Orthorhombic BaSrBeAs2 from first principles

This crystal was built from BaSrMgAs2 (Cmc21; itself a constructed crystal) by replacing Mg by Be.

How was it computed?
Structure relaxed by r2SCAN in our DFT code. Also run on that structure: the hybrid HSE06 (VASP). Relaxed separately: PBEsol (our DFT code).

Computing times, on virtual CPUs of a shared AMD EPYC server
Method | k-points | One run
r2SCAN (our DFT code) | 6×4×6 | 2.3 min on 1 CPU
PBEsol (our DFT code) | 6×4×6 | 72 s on 1 CPU
LC-ωPBE (VASP) | 3×2×3 | not given
HSE06 (VASP) | 3×2×3 | not given
One run is the wall time to compute the 10-atom cell from scratch, at fixed geometry with those k-points, plus any analysis of its bands, orbitals and charges, which differs between methods.

The cell's proportions changed by 23% as it relaxed.

What does the calculation predict?
Property | Method and value
Band gap (eV) | r2SCAN gives 0.04, HSE06 gives 0.32, PBEsol gives 0.00
Formation energy (eV/atom) | r2SCAN gives −1.077, PBEsol gives −0.885
Volume per atom (Å³) | r2SCAN gives 28.99, PBEsol gives 27.77
Bulk modulus (GPa) | PBEsol gives 41
Shear modulus (GPa) | PBEsol gives 25
Debye temperature from elasticity (K) | PBEsol gives 254

LC-ωPBE typically makes a semiconductor's gap 4.5 eV too wide. The hybrid LC-ωPBE in the program VASP disagrees on the band gap, giving 5.10 eV. r2SCAN-L in the program VASP has no result, as it failed a test of convergence.

What is known of its stability?
At 0 K, PBEsol finds no imaginary vibration at the zone centre.

Where are the atoms?
The crystal is orthorhombic (Cmc21). Its primitive cell in POSCAR format:
BaSrBeAs2
1.0
4.1615 0 0
0 0 8.6079
2.0808 -8.0937 0
Be As Sr Ba
2 4 2 2
Direct
0.4191 0.6114 0.1618
0.5809 0.1114 0.8382
0.1505 0.1142 0.699
0.8495 0.6142 0.301
0.4446 0.0711 0.1108
0.5554 0.5711 0.8892
0.0213 0.8335 0.9575
0.9787 0.3335 0.0425
0.2065 0.4857 0.5871
0.7935 0.9857 0.4129